Relaxed surfaces of C (Immm)

Miller indices refer to the conventional cell with roughly a = 9.0 Å, b = 9.1 Å, c = 15.1 Å. A slab's termination, or an adsorbate's site, needn't be the most stable one. Unless it was free, the lattice is the bulk crystal's, which may come from another functional.

A (110) slab (C120), relaxed in r2SCAN+rVV10:
120
Lattice="9.9081 0 0 -1.6934 9.7623 0 0 0 26.2656" pbc="T T F"
C 2.749 2.141 6.469
C 1.64 3.075 6.469
C 2.232 0.835 6.792
C 0.442 2.342 6.792
C 0.806 0.958 7
C 3.993 2.539 6.953
C 1.819 4.368 6.953
C 4.173 3.88 7.463
C 3.109 4.775 7.463
C 9.367 2.928 7.586
C 1.284 9.729 7.586
C 4.765 1.64 7.781
C 0.802 4.976 7.781
C 0.181 0.215 7.998
C 4.268 0.377 8.089
C -0.358 4.269 8.089
C 8.714 2.15 8.615
C 5.056 3.804 8.606
C 2.884 5.631 8.606
C 0.629 8.954 8.615
C 9.066 0.816 8.821
C 5.414 2.428 8.803
C 1.467 5.749 8.803
C -0.746 9.072 8.821
C 9.015 4.315 9.432
C 2.71 9.62 9.432
C 8.501 3.002 9.746
C 4.832 4.618 9.719
C 3.724 5.55 9.719
C 1.505 8.889 9.746
C 5.528 1.933 10.1
C 0.96 5.777 10.1
C 9.186 0.288 10.157
C -1.286 9.1 10.157
C 5.018 0.624 10.415
C -0.243 5.05 10.415
C 8.639 2.482 11.03
C 4.994 4.118 11.047
C 3.204 5.625 11.047
C 0.969 8.936 11.03
C 8.949 1.101 11.242
C 5.313 2.792 11.236
C 1.843 5.712 11.236
C -0.445 9.006 11.242
C 4.469 0.674 11.747
C -0.1 4.518 11.747
C 4.118 4.894 12.006
C 9.3 3.255 12.051
C 1.617 9.72 12.051
C 4.641 1.994 12.269
C 1.172 4.913 12.269
C 9.659 0.938 12.57
C -0.727 9.677 12.57
C 2.314 0.512 12.898
C 0.109 2.368 12.898
C 6.862 7.014 12.905
C 5.738 7.96 12.905
C 3.665 2.54 13.077
C 1.877 4.045 13.077
C 3.385 4.023 13.122
C 4.829 5.739 13.144
C 6.338 5.717 13.189
C 4.55 7.222 13.189
C 2.477 1.803 13.361
C 1.353 2.748 13.361
C 8.105 7.395 13.367
C 5.901 9.25 13.367
C 8.942 0.085 13.696
C -1.444 8.825 13.696
C 7.043 4.849 13.996
C 3.574 7.768 13.996
C 6.598 0.043 14.215
C -1.086 6.508 14.215
C 4.097 4.869 14.26
C 8.315 5.244 14.518
C 3.746 9.088 14.518
C 8.66 0.756 15.023
C 6.371 4.05 15.03
C 2.902 6.97 15.03
C -0.735 8.662 15.023
C 7.246 0.827 15.236
C 5.011 4.138 15.219
C 3.22 5.645 15.219
C -0.424 7.281 15.236
C 8.458 4.712 15.851
C 3.197 9.139 15.851
C 9.501 0.662 16.108
C -0.972 9.474 16.108
C 7.255 3.985 16.166
C 2.686 7.829 16.166
C 6.71 0.874 16.52
C 4.491 4.212 16.547
C 3.383 5.145 16.547
C -0.286 6.76 16.52
C 5.504 0.142 16.834
C -0.8 5.448 16.834
C 8.96 0.69 17.445
C -0.851 8.946 17.445
C 6.748 4.013 17.463
C 2.801 7.334 17.463
C 7.586 0.809 17.651
C 5.331 4.131 17.66
C 3.159 5.959 17.66
C -0.5 7.612 17.651
C 8.573 5.493 18.177
C 3.947 9.385 18.177
C 8.034 9.547 18.267
C 7.413 4.787 18.484
C 3.449 8.122 18.484
C 6.931 0.033 18.679
C -1.152 6.834 18.679
C 5.105 4.988 18.803
C 4.042 5.883 18.803
C 6.396 5.395 19.313
C 4.222 7.223 19.313
C 7.409 8.804 19.266
C 7.773 7.421 19.473
C 5.983 8.927 19.473
C 6.575 6.687 19.797
C 5.465 7.621 19.797

A (103) slab (C180), relaxed in r2SCAN+rVV10:
180
Lattice="9.0705 0 0 -4.5352 15.4475 0 0 0 28.4626" pbc="T T F"
C 0 6.543 6.506
C -1.168 7.396 6.528
C 1.168 7.396 6.528
C -0.722 8.759 6.581
C 0.722 8.759 6.581
C 0 5.347 7.21
C 2.293 7.016 7.258
C 6.777 7.016 7.258
C -1.422 9.677 7.366
C 1.422 9.677 7.366
C -1.166 4.94 7.956
C 1.166 4.94 7.956
C 2.295 5.765 7.982
C 6.775 5.765 7.982
C 3.038 7.971 8.02
C 6.032 7.971 8.02
C -2.598 9.273 8.092
C 2.598 9.273 8.092
C -0.697 10.631 8.169
C 0.697 10.631 8.169
C -0.735 4.292 9.158
C 0.735 4.292 9.158
C 3.039 5.937 9.178
C 6.031 5.937 9.178
C 3.744 7.275 9.162
C 5.327 7.275 9.162
C -2.6 10.004 9.375
C 2.6 10.004 9.375
C -1.424 10.836 9.398
C 1.424 10.836 9.398
C 1.447 4.479 10.324
C 7.624 4.479 10.324
C 2.588 5.334 10.337
C 6.482 5.334 10.337
C 3.744 8.061 10.545
C 5.326 8.061 10.545
C 3.039 9.399 10.531
C 6.032 9.399 10.531
C -0.721 11.035 10.587
C 0.721 11.035 10.587
C 4.535 14.236 10.879
C -3.368 15.083 10.918
C 3.368 15.083 10.918
C 0.735 0.998 10.998
C 8.335 0.998 10.998
C 4.535 13.02 11.55
C 2.591 6.058 11.615
C 6.48 6.058 11.615
C -2.236 14.673 11.629
C 2.236 14.673 11.629
C -0.797 4.446 11.687
C 0.797 4.446 11.687
C 3.041 7.362 11.687
C 6.03 7.362 11.687
C -2.288 9.56 11.737
C 2.288 9.56 11.737
C 1.449 1.891 11.772
C 7.622 1.891 11.772
C -1.163 10.379 11.783
C 1.163 10.379 11.783
C -3.373 12.594 12.286
C 3.373 12.594 12.286
C -2.241 13.406 12.324
C 2.241 13.406 12.324
C 3.044 0.152 12.404
C 6.027 0.152 12.404
C -1.45 5.63 12.358
C 1.45 5.63 12.358
C -2.291 8.302 12.441
C 2.291 8.302 12.441
C 2.592 1.454 12.504
C 6.479 1.454 12.504
C -0.798 3.063 12.463
C 0.798 3.063 12.463
C 0 9.97 12.531
C -0.734 6.539 13.107
C 0.734 6.539 13.107
C -1.162 7.903 13.159
C 1.162 7.903 13.159
C 0 8.752 13.2
C 3.801 11.912 13.47
C 5.269 11.912 13.47
C -1.492 13.543 13.522
C 1.492 13.543 13.522
C -0.79 14.88 13.533
C 0.79 14.88 13.533
C 2.592 2.155 13.795
C 6.478 2.155 13.795
C 1.451 3.011 13.823
C 7.62 3.011 13.823
C -3.085 12.06 14.639
C 3.085 12.06 14.639
C -1.943 12.916 14.668
C 1.943 12.916 14.668
C 3.745 0.19 14.93
C 5.325 0.19 14.93
C 3.043 1.528 14.941
C 6.027 1.528 14.941
C -0.734 3.159 14.993
C 0.734 3.159 14.993
C 4.535 6.319 15.263
C 3.374 7.168 15.303
C 5.697 7.168 15.303
C 3.801 8.532 15.355
C 5.269 8.532 15.355
C 4.535 5.101 15.931
C 2.245 6.769 16.022
C 6.826 6.769 16.022
C 3.737 12.008 16
C 5.334 12.008 16
C -1.943 13.617 15.959
C 1.943 13.617 15.959
C 2.294 1.665 16.139
C 6.776 1.665 16.139
C 3.085 9.441 16.105
C 5.985 9.441 16.105
C -1.491 14.919 16.059
C 1.491 14.919 16.059
C 1.162 2.476 16.176
C 7.909 2.476 16.176
C 3.372 4.692 16.679
C 5.698 4.692 16.679
C 2.247 5.511 16.726
C 6.824 5.511 16.726
C -3.087 13.18 16.69
C 3.087 13.18 16.69
C 2.299 0.398 16.834
C 6.772 0.398 16.834
C -1.494 7.709 16.775
C 1.494 7.709 16.775
C -1.945 9.013 16.847
C 1.945 9.013 16.847
C 3.738 10.625 16.776
C 5.332 10.625 16.776
C 0 2.051 16.913
C -3.8 14.072 17.464
C 3.8 14.072 17.464
C -3.368 15.435 17.544
C 3.368 15.435 17.544
C 0 0.835 17.584
C 3.814 4.035 17.875
C 5.257 4.035 17.875
C -1.496 5.672 17.932
C 1.496 5.672 17.932
C -0.791 7.01 17.917
C 0.791 7.01 17.917
C -1.947 9.737 18.126
C 1.947 9.737 18.126
C -3.088 10.592 18.138
C 3.088 10.592 18.138
C 3.111 4.235 19.064
C 5.959 4.235 19.064
C 1.935 5.067 19.088
C 7.135 5.067 19.088
C -0.792 7.796 19.301
C 0.792 7.796 19.301
C -1.496 9.134 19.284
C 1.496 9.134 19.284
C 3.8 10.779 19.305
C 5.27 10.779 19.305
C 3.838 4.44 20.294
C 5.232 4.44 20.294
C 1.937 5.798 20.37
C 7.133 5.798 20.37
C -1.497 7.1 20.443
C 1.497 7.1 20.443
C -2.24 9.306 20.481
C 2.24 9.306 20.481
C 3.369 10.131 20.506
C 5.702 10.131 20.506
C 3.113 5.394 21.097
C 5.958 5.394 21.097
C -2.242 8.055 21.204
C 2.242 8.055 21.204
C 4.535 9.724 21.253
C 3.813 6.312 21.882
C 5.258 6.312 21.882
C 3.367 7.675 21.934
C 5.703 7.675 21.934
C 4.535 8.528 21.957

A (013) slab (C180), relaxed in r2SCAN+rVV10:
180
Lattice="8.9728 0 0 4.4864 15.5753 0 0 0 28.541" pbc="T T F"
C 3.765 3.406 6.541
C 5.208 3.406 6.541
C 3.068 4.599 6.742
C 5.905 4.599 6.742
C 3.793 5.832 6.933
C 5.18 5.832 6.933
C 3.322 2.209 7.203
C 5.651 2.209 7.203
C 4.486 1.463 7.619
C 1.903 4.631 7.586
C 7.07 4.631 7.586
C 3.067 6.639 7.888
C 5.905 6.639 7.888
C 2.205 2.267 8.036
C 6.768 2.267 8.036
C 1.474 3.478 8.203
C 7.499 3.478 8.203
C 1.908 5.914 8.307
C 7.065 5.914 8.307
C 4.486 0.781 8.833
C 3.764 7.421 8.812
C 5.209 7.421 8.812
C 2.203 1.558 9.3
C 6.77 1.558 9.3
C 8.187 3.48 9.545
C 9.759 3.48 9.545
C 7.484 6.003 9.618
C 10.462 6.003 9.618
C 3.321 0.818 9.687
C 5.651 0.818 9.687
C 1.472 2.335 10.244
C 7.5 2.335 10.244
C 3.318 7.526 10.158
C 5.654 7.526 10.158
C 8.182 4.869 10.322
C 9.764 4.869 10.322
C 2.222 6.79 10.556
C 6.751 6.79 10.556
C 3.762 11.311 10.926
C 5.211 11.311 10.926
C 3.767 0.888 11.051
C 5.206 0.888 11.051
C 4.486 7.824 11.068
C 5.911 12.51 11.072
C 12.035 12.51 11.072
C 5.18 13.745 11.232
C 12.765 13.745 11.232
C 1.906 2.417 11.547
C 7.066 2.417 11.547
C 3.317 10.132 11.579
C 5.655 10.132 11.579
C 1.489 4.865 11.657
C 7.484 4.865 11.657
C 2.221 6.077 11.84
C 6.752 6.077 11.84
C 4.486 9.21 11.825
C 7.07 12.558 11.913
C 10.876 12.558 11.913
C 3.073 1.686 11.96
C 5.9 1.686 11.96
C 5.899 14.565 12.171
C 12.047 14.565 12.171
C 1.913 3.701 12.261
C 7.06 3.701 12.261
C 6.753 10.2 12.415
C 11.192 10.2 12.415
C 4.486 7.061 12.464
C 7.487 11.413 12.561
C 10.458 11.413 12.561
C 7.062 13.855 12.603
C 10.884 13.855 12.603
C 3.316 6.127 12.682
C 5.657 6.127 12.682
C 3.793 2.487 12.914
C 5.18 2.487 12.914
C 3.074 3.723 13.092
C 5.899 3.723 13.092
C 5.207 15.375 13.073
C 12.739 15.375 13.073
C 4.486 8.456 13.226
C 3.766 4.919 13.281
C 5.207 4.919 13.281
C 6.752 9.517 13.716
C 11.194 9.517 13.716
C 8.182 11.45 13.899
C 9.764 11.45 13.899
C 7.484 13.982 13.91
C 10.461 13.982 13.91
C 3.316 8.782 14.13
C 5.657 8.782 14.13
C 5.657 15.532 14.411
C 12.289 15.532 14.411
C 7.484 10.332 14.631
C 10.461 10.332 14.631
C 8.182 12.864 14.642
C 9.764 12.864 14.642
C 6.752 14.797 14.825
C 11.194 14.797 14.825
C 8.973 0.282 15.315
C 8.252 3.82 15.26
C 9.693 3.82 15.26
C 7.561 5.015 15.449
C 10.385 5.015 15.449
C 3.766 8.939 15.468
C 5.207 8.939 15.468
C 8.279 6.251 15.627
C 9.667 6.251 15.627
C 1.171 2.611 15.859
C 7.802 2.611 15.859
C 7.062 10.459 15.938
C 10.884 10.459 15.938
C 7.487 12.9 15.98
C 10.458 12.9 15.98
C 8.973 1.678 16.077
C 6.753 14.114 16.126
C 11.192 14.114 16.126
C 2.573 5.037 16.28
C 6.399 5.037 16.28
C 3.074 9.749 16.37
C 5.899 9.749 16.37
C 7.559 7.053 16.581
C 10.386 7.053 16.581
C 7.07 11.756 16.628
C 10.876 11.756 16.628
C 2.265 2.662 16.701
C 6.708 2.662 16.701
C 4.486 15.103 16.716
C 2.998 3.873 16.884
C 5.975 3.873 16.884
C 2.58 6.321 16.994
C 6.393 6.321 16.994
C 5.655 14.182 16.962
C 12.29 14.182 16.962
C 3.792 10.568 17.309
C 5.18 10.568 17.309
C 8.973 0.914 17.473
C 8.253 7.85 17.49
C 9.693 7.85 17.49
C 5.911 11.804 17.469
C 12.035 11.804 17.469
C 3.762 13.003 17.615
C 5.211 13.003 17.615
C 2.264 1.948 17.985
C 6.708 1.948 17.985
C 3.695 3.869 18.219
C 5.277 3.869 18.219
C 3.014 6.403 18.297
C 5.959 6.403 18.297
C 1.168 1.212 18.383
C 7.805 1.212 18.383
C 2.997 2.735 18.923
C 5.976 2.735 18.923
C 7.808 7.92 18.854
C 10.138 7.92 18.854
C 3.701 5.258 18.996
C 5.272 5.258 18.996
C 2.283 7.181 19.241
C 6.69 7.181 19.241
C 0.723 1.317 19.729
C 8.25 1.317 19.729
C 8.973 7.957 19.708
C 2.578 2.824 20.234
C 6.394 2.824 20.234
C 3.012 5.26 20.338
C 5.96 5.26 20.338
C 2.282 6.472 20.505
C 6.691 6.472 20.505
C 1.419 2.099 20.653
C 7.554 2.099 20.653
C 8.973 7.276 20.922
C 2.583 4.107 20.955
C 6.389 4.107 20.955
C 7.808 6.529 21.338
C 10.137 6.529 21.338
C 8.279 2.906 21.608
C 9.667 2.906 21.608
C 1.419 4.14 21.799
C 7.554 4.14 21.799
C 8.251 5.333 22
C 9.694 5.333 22

A (112) slab (C180), relaxed in r2SCAN+rVV10:
180
Lattice="9.9081 0 0 0.0889 12.7584 0 0 0 29.4015" pbc="T T F"
C 2.771 2.958 6.485
C 3.31 4.241 6.534
C 3.634 1.805 6.577
C 5.01 1.977 6.717
C 4.738 4.416 6.676
C 5.571 3.304 6.764
C 1.555 2.658 7.208
C 2.949 0.792 7.349
C 2.656 5.272 7.307
C 4.962 5.556 7.536
C 5.75 1.145 7.639
C 1.67 1.313 7.733
C 6.667 3.293 7.714
C 3.671 6.079 7.924
C 0.94 3.646 7.964
C 1.492 4.98 8.018
C 6.778 1.959 8.249
C 3.749 12.753 8.247
C 5.085 0.18 8.393
C 6.013 5.547 8.447
C 6.884 4.396 8.536
C 1.16 1.009 8.995
C 3.471 6.557 9.22
C 0.408 3.334 9.267
C 1.297 5.496 9.35
C 3.197 12.432 9.539
C 7.103 1.772 9.591
C 0.514 2.037 9.774
C 5.815 6.058 9.785
C 5.516 12.735 9.78
C 1.868 0.15 9.897
C 7.215 4.201 9.93
C 2.26 6.291 9.929
C 0.617 4.453 10.131
C 4.564 6.547 10.169
C 6.42 0.762 10.365
C 7.324 2.913 10.445
C 4.311 12.42 10.506
C 6.552 5.228 10.694
C 0.799 1.817 11.148
C 1.49 0.484 11.326
C 2.516 6.315 11.421
C 9.427 8.177 11.429
C 8.545 9.303 11.353
C 9.07 10.597 11.408
C 0.913 4.24 11.461
C 4.028 6.274 11.464
C 0.878 8.385 11.545
C 0.561 10.808 11.504
C 1.396 9.712 11.616
C 6.222 1.277 11.686
C 6.78 2.607 11.746
C 4.047 0.132 11.786
C 6.006 4.927 11.94
C 1.04 2.908 11.96
C 7.34 8.99 12.085
C 8.75 7.139 12.22
C 8.406 11.612 12.195
C 0.839 12.13 12.179
C 1.775 5.184 12.263
C 4.724 5.458 12.326
C 1.783 7.428 12.279
C 2.692 0.475 12.366
C 5.044 0.979 12.365
C 6.129 3.595 12.473
C 7.476 7.658 12.61
C 2.509 9.707 12.576
C 6.702 9.968 12.836
C 9.391 12.461 12.765
C 2.148 2.897 12.924
C 7.244 11.3 12.899
C 2.975 1.797 13.037
C 2.676 4.221 12.993
C 4.378 2.002 13.129
C 4.036 4.419 13.103
C 1.045 6.294 13.128
C 9.445 6.328 13.092
C 2.647 8.377 13.072
C 4.909 3.291 13.177
C 2.043 12.124 13.219
C 2.747 10.798 13.389
C 6.951 7.342 13.864
C 9.122 0.152 14.061
C 6.164 9.652 14.135
C 7.05 11.813 14.22
C 8.905 6.031 14.38
C 2.953 8.163 14.4
C 1.305 6.317 14.616
C 6.283 8.358 14.641
C 1.668 12.45 14.649
C 7.653 6.486 14.752
C 3.038 10.578 14.761
C 8.016 12.618 14.785
C 0.327 0.146 15.021
C 6.368 10.773 15.001
C 2.271 7.123 15.181
C 0.11 6.025 15.34
C 3.157 9.283 15.266
C 2.37 11.594 15.537
C 6.574 8.138 16.012
C 4.323 2.886 16.224
C 7.278 6.812 16.183
C 5.196 1.758 16.299
C 4.854 4.175 16.273
C 6.674 10.559 16.329
C 8.276 12.642 16.273
C 9.784 12.608 16.309
C 6.556 1.956 16.409
C 6.257 4.38 16.364
C 7.084 3.28 16.478
C 2.077 7.636 16.503
C 9.838 6.475 16.637
C 2.619 8.968 16.565
C 6.812 9.229 16.825
C 1.845 11.278 16.792
C 3.103 2.582 16.929
C 4.188 5.198 17.036
C 6.54 5.702 17.036
C 4.508 0.719 17.075
C 7.457 0.993 17.139
C 7.538 11.507 17.122
C 8.482 6.806 17.222
C 0.914 7.323 17.207
C 0.571 11.796 17.181
C 1.981 9.945 17.317
C 8.192 3.269 17.442
C 3.226 1.25 17.462
C 5.185 6.045 17.615
C 2.452 3.57 17.656
C 3.01 4.9 17.716
C 7.925 9.224 17.786
C 8.319 1.937 17.94
C 8.76 8.128 17.898
C 8.443 10.55 17.856
C 5.293 12.661 17.937
C 0.251 8.339 17.994
C 0.776 9.632 18.048
C 9.803 10.759 17.972
C 6.805 12.62 17.981
C 7.742 5.693 18.076
C 8.433 4.36 18.253
C 2.68 0.949 18.708
C 5.01 6.516 18.896
C 1.908 3.264 18.957
C 2.812 5.416 19.036
C 4.757 12.388 19.232
C 8.615 1.724 19.27
C 2.017 1.976 19.472
C 7.364 6.027 19.505
C 7.061 12.645 19.472
C 3.417 0.119 19.617
C 8.718 4.14 19.628
C 3.805 6.201 19.622
C 2.129 4.405 19.811
C 6.124 6.504 19.862
C 7.935 0.681 20.052
C 8.824 2.843 20.134
C 5.85 12.378 20.182
C 8.072 5.168 20.406
C 2.348 1.781 20.865
C 3.219 0.631 20.955
C 4.147 5.997 21.009
C 2.454 4.218 21.153
C 5.571 6.182 21.154
C 7.74 1.197 21.384
C 8.292 2.531 21.437
C 5.561 0.098 21.478
C 2.565 2.884 21.688
C 7.562 4.864 21.668
C 3.482 5.032 21.762
C 4.27 0.621 21.865
C 6.576 0.905 22.094
C 6.283 5.385 22.052
C 7.677 3.519 22.193
C 3.661 2.873 22.637
C 4.494 1.761 22.725
C 4.222 4.2 22.684
C 5.598 4.372 22.824
C 5.922 1.936 22.867
C 6.461 3.219 22.916

A (001) slab (C120), relaxed in r2SCAN+rVV10:
120
Lattice="8.9728 0 0 0 9.0705 0 0 0 27.438" pbc="T T F"
C 3.792 0 6.531
C 5.18 0 6.531
C 3.065 1.167 6.97
C 5.908 1.167 6.97
C 3.065 7.903 6.97
C 5.908 7.903 6.97
C 3.763 2.299 7.396
C 5.21 2.299 7.396
C 3.763 6.771 7.396
C 5.21 6.771 7.396
C 1.905 0.735 7.69
C 7.068 0.735 7.69
C 1.905 8.335 7.69
C 7.068 8.335 7.69
C 3.317 3.044 8.52
C 5.656 3.044 8.52
C 3.317 6.027 8.52
C 5.656 6.027 8.52
C 1.488 1.449 8.795
C 7.485 1.449 8.795
C 1.488 7.622 8.795
C 7.485 7.622 8.795
C 2.221 2.592 9.229
C 6.752 2.592 9.229
C 4.486 3.745 9.168
C 4.486 5.326 9.168
C 2.221 6.479 9.229
C 6.752 6.479 9.229
C 0.791 0.798 9.963
C 8.182 0.798 9.963
C 0.791 8.273 9.963
C 8.182 8.273 9.963
C 2.219 2.593 10.698
C 6.753 2.593 10.698
C 2.219 6.477 10.698
C 6.753 6.477 10.698
C 4.486 3.746 10.758
C 4.486 5.325 10.758
C 1.486 1.45 11.132
C 7.487 1.45 11.132
C 1.486 7.62 11.132
C 7.487 7.62 11.132
C 3.316 3.045 11.407
C 5.656 3.045 11.407
C 3.316 6.026 11.407
C 5.656 6.026 11.407
C 1.907 0.734 12.232
C 7.065 0.734 12.232
C 1.907 8.337 12.232
C 7.065 8.337 12.232
C 3.765 2.294 12.524
C 5.208 2.294 12.524
C 3.765 6.776 12.524
C 5.208 6.776 12.524
C 3.069 1.162 12.948
C 5.903 1.162 12.948
C 3.069 7.908 12.948
C 5.903 7.908 12.948
C 3.792 0 13.394
C 5.181 0 13.394
C 0.695 4.535 14.044
C 8.278 4.535 14.044
C 1.417 3.373 14.49
C 7.556 3.373 14.49
C 1.417 5.698 14.49
C 7.556 5.698 14.49
C 0.722 2.241 14.914
C 8.251 2.241 14.914
C 0.722 6.83 14.914
C 8.251 6.83 14.914
C 2.579 3.801 15.206
C 6.394 3.801 15.206
C 2.579 5.269 15.206
C 6.394 5.269 15.206
C 1.17 1.491 16.031
C 7.803 1.491 16.031
C 1.17 7.58 16.031
C 7.803 7.58 16.031
C 3.001 3.085 16.307
C 5.972 3.085 16.307
C 3.001 5.985 16.307
C 5.972 5.985 16.307
C 0 0.79 16.68
C 2.267 1.942 16.74
C 6.706 1.942 16.74
C 2.267 7.129 16.74
C 6.706 7.129 16.74
C 0 8.281 16.68
C 3.695 3.737 17.475
C 5.277 3.737 17.475
C 3.695 5.333 17.475
C 5.277 5.333 17.475
C 2.265 1.944 18.209
C 6.708 1.944 18.209
C 2.265 7.127 18.209
C 6.708 7.127 18.209
C 0 0.79 18.27
C 0 8.28 18.27
C 2.999 3.087 18.643
C 5.974 3.087 18.643
C 2.999 5.984 18.643
C 5.974 5.984 18.643
C 1.169 1.492 18.918
C 7.804 1.492 18.918
C 1.169 7.579 18.918
C 7.804 7.579 18.918
C 2.582 3.8 19.748
C 6.391 3.8 19.748
C 2.582 5.27 19.748
C 6.391 5.27 19.748
C 0.723 2.236 20.042
C 8.249 2.236 20.042
C 0.723 6.834 20.042
C 8.249 6.834 20.042
C 1.422 3.368 20.468
C 7.551 3.368 20.468
C 1.422 5.702 20.468
C 7.551 5.702 20.468
C 0.694 4.535 20.907
C 8.279 4.535 20.907

A (101) slab (C180), relaxed in r2SCAN+rVV10 with the first 72 atoms held:
180
Lattice="9.0705 0 0 -4.5352 8.8092 0 0 0 35.1988" pbc="T T F"
C -0.796 6.925 13.061
C 0.796 6.925 13.061
C -1.448 8.285 13.052
C 1.448 8.285 13.052
C 3.801 0.634 13.245
C 5.27 0.634 13.245
C -0.734 3.605 14.232
C 0.734 3.605 14.232
C -1.448 4.763 14.425
C 1.448 4.763 14.425
C -0.796 6.123 14.416
C 0.796 6.123 14.416
C -1.163 2.4 14.868
C 1.163 2.4 14.868
C 0 1.65 15.264
C 2.591 4.762 15.275
C 6.479 4.762 15.275
C -1.448 6.77 15.613
C 1.448 6.77 15.613
C 2.293 2.411 15.679
C 6.777 2.411 15.679
C 3.042 3.599 15.861
C 6.028 3.599 15.861
C -2.591 6.026 16.023
C 2.591 6.026 16.023
C 0 0.946 16.453
C -0.734 7.497 16.535
C 0.734 7.497 16.535
C 2.293 1.676 16.921
C 6.777 1.676 16.921
C 3.749 3.559 17.197
C 5.322 3.559 17.197
C 1.163 0.96 17.302
C 7.907 0.96 17.302
C -3.042 6.072 17.324
C 3.042 6.072 17.324
C 3.042 2.407 17.875
C 6.028 2.407 17.875
C -1.163 7.519 17.897
C 1.163 7.519 17.897
C 3.749 4.92 18.002
C 5.322 4.92 18.002
C -2.293 6.803 18.278
C 2.293 6.803 18.278
C 0.734 0.982 18.664
C 8.336 0.982 18.664
C 0 7.533 18.745
C 2.591 2.453 19.176
C 6.479 2.453 19.176
C 3.042 4.88 19.338
C 6.028 4.88 19.338
C -2.293 6.068 19.52
C 2.293 6.068 19.52
C 1.448 1.709 19.586
C 7.623 1.709 19.586
C 2.591 3.717 19.924
C 6.479 3.717 19.924
C 0 6.829 19.935
C -1.163 6.079 20.331
C 1.163 6.079 20.331
C -0.796 2.356 20.783
C 0.796 2.356 20.783
C -1.448 3.716 20.774
C 1.448 3.716 20.774
C -0.734 4.874 20.967
C 0.734 4.874 20.967
C -3.801 7.845 21.954
C 3.801 7.845 21.954
C 1.448 0.194 22.147
C 7.623 0.194 22.147
C -0.796 1.554 22.138
C 0.796 1.554 22.138
C -0.723 8.154 6.479
C 0.723 8.154 6.479
C 3.113 0.53 6.71
C 5.958 0.53 6.71
C 3.838 1.756 6.938
C 5.232 1.756 6.938
C -1.168 6.942 7.106
C 1.168 6.942 7.106
C 1.937 0.538 7.542
C 7.134 0.538 7.542
C 0 6.19 7.507
C 3.111 2.541 7.906
C 5.959 2.541 7.906
C -2.293 6.974 7.931
C 2.293 6.974 7.931
C -3.038 8.179 8.122
C 3.038 8.179 8.122
C 1.936 1.806 8.296
C 7.135 1.806 8.296
C 0 5.504 8.715
C 3.814 3.303 8.841
C 5.257 3.303 8.841
C -2.291 6.249 9.18
C 2.291 6.249 9.18
C -3.744 8.137 9.46
C 3.744 8.137 9.46
C 1.496 1.851 9.6
C 7.574 1.851 9.6
C -1.162 5.526 9.566
C 1.162 5.526 9.566
C -3.04 6.983 10.136
C 3.04 6.983 10.136
C 3.371 3.324 10.204
C 5.699 3.324 10.204
C 0.791 0.695 10.274
C 8.279 0.695 10.274
C 2.246 2.588 10.569
C 6.825 2.588 10.569
C -0.734 5.55 10.931
C 0.734 5.55 10.931
C 4.535 3.337 11.057
C -2.591 7.028 11.444
C 2.591 7.028 11.444
C 1.494 0.651 11.612
C 7.576 0.651 11.612
C 2.243 1.841 11.802
C 6.827 1.841 11.802
C -1.448 6.279 11.858
C 1.448 6.279 11.858
C 4.535 2.607 12.239
C -2.592 8.29 12.196
C 2.592 8.29 12.196
C 3.373 1.848 12.622
C 5.697 1.848 12.622
C -3.373 6.631 22.577
C 3.373 6.631 22.577
C 2.592 0.189 23.003
C 6.479 0.189 23.003
C 4.535 5.872 22.96
C 1.448 2.2 23.341
C 7.622 2.2 23.341
C -2.243 6.638 23.397
C 2.243 6.638 23.397
C -1.494 7.828 23.587
C 1.494 7.828 23.587
C 2.591 1.451 23.755
C 6.48 1.451 23.755
C 4.535 5.142 24.142
C -0.734 2.929 24.268
C 0.734 2.929 24.268
C -2.246 5.891 24.63
C 2.246 5.891 24.63
C -0.791 7.784 24.924
C 0.791 7.784 24.924
C 3.371 5.155 24.994
C 5.699 5.155 24.994
C 3.04 1.496 25.062
C 6.031 1.496 25.062
C -1.162 2.953 25.633
C 1.162 2.953 25.633
C -1.496 6.628 25.599
C 1.496 6.628 25.599
C 3.744 0.342 25.739
C 5.327 0.342 25.739
C 2.291 2.23 26.019
C 6.779 2.23 26.019
C 3.814 5.176 26.358
C 5.257 5.176 26.358
C 0 2.975 26.484
C -1.936 6.673 26.903
C 1.936 6.673 26.903
C 3.038 0.3 27.077
C 6.032 0.3 27.077
C 2.293 1.505 27.268
C 6.778 1.505 27.268
C 3.111 5.938 27.292
C 5.959 5.938 27.292
C 0 2.289 27.692
C -1.937 7.941 27.657
C 1.937 7.941 27.657
C 1.168 1.537 28.092
C 7.903 1.537 28.092
C 3.838 6.723 28.261
C 5.232 6.723 28.261
C -3.113 7.949 28.489
C 3.113 7.949 28.489
C 0.723 0.325 28.719
C 8.348 0.325 28.719
